Relaxed point defects in CuSi (Immm)

Each is one defect in a periodic cell, named by the atoms that it adds and removes. Nearby atoms may have rearranged, and its site needn't be the most stable one. Unless it was free, the lattice is the bulk crystal's, which may come from another functional.

Co in place of one Cu atom (CoCu29Si30), relaxed in PBEsol:
60
Lattice="6.2809 5.408 6.0376 -6.2809 5.408 6.0376 -6.2809 -5.408 6.0376" pbc="T T T"
Co 0 0 2.245
Cu -3.783 -1.81 3.846
Cu -3.783 1.81 3.846
Cu -1.266 1.819 3.796
Cu 1.266 1.819 3.796
Si 0 0 4.705
Si -5.031 0 4.844
Si -2.504 3.606 4.835
Si 0 3.6 4.846
Si 2.504 3.606 4.835
Si -5.025 -3.619 4.863
Si -2.51 0 4.857
Si -5.025 3.619 4.863
Si 0 0 7.146
Si -5.026 0 7.242
Si -2.525 0 7.246
Si -2.516 3.604 7.231
Si 0 3.605 7.237
Si 2.516 3.604 7.231
Si -7.521 -3.725 7.268
Si -5.041 -3.725 7.268
Si -7.521 3.725 7.268
Si -5.041 3.725 7.268
Cu -6.281 -1.829 8.208
Cu -3.78 -1.823 8.242
Cu -6.281 1.829 8.208
Cu -3.78 1.823 8.242
Cu -1.253 1.79 8.243
Cu 1.253 1.79 8.243
Cu -3.714 5.408 8.322
Cu -1.244 5.408 8.257
Cu 1.244 5.408 8.257
Cu 3.714 5.408 8.322
Cu -10.045 0 9.846
Cu -2.517 0 9.846
Cu 0 0 9.844
Cu -7.547 3.589 9.834
Cu -5.015 3.589 9.834
Cu -7.532 0 9.857
Cu -5.03 0 9.857
Cu -2.498 3.597 9.883
Cu 0 3.591 9.86
Cu -2.498 7.218 9.883
Cu 0 7.225 9.86
Si -8.785 1.802 10.872
Si -6.281 1.808 10.883
Si -3.777 1.802 10.872
Si -1.256 1.789 10.9
Si -3.771 5.408 10.895
Si -1.25 5.408 10.882
Si -1.256 9.027 10.9
Si -8.796 1.804 13.269
Si -6.281 1.803 13.274
Si -3.765 1.804 13.269
Si -3.756 5.408 13.284
Si -1.255 5.408 13.28
Cu -7.534 3.618 14.28
Cu -5.028 3.618 14.28
Cu -2.501 3.585 14.28
Cu -2.501 7.231 14.28
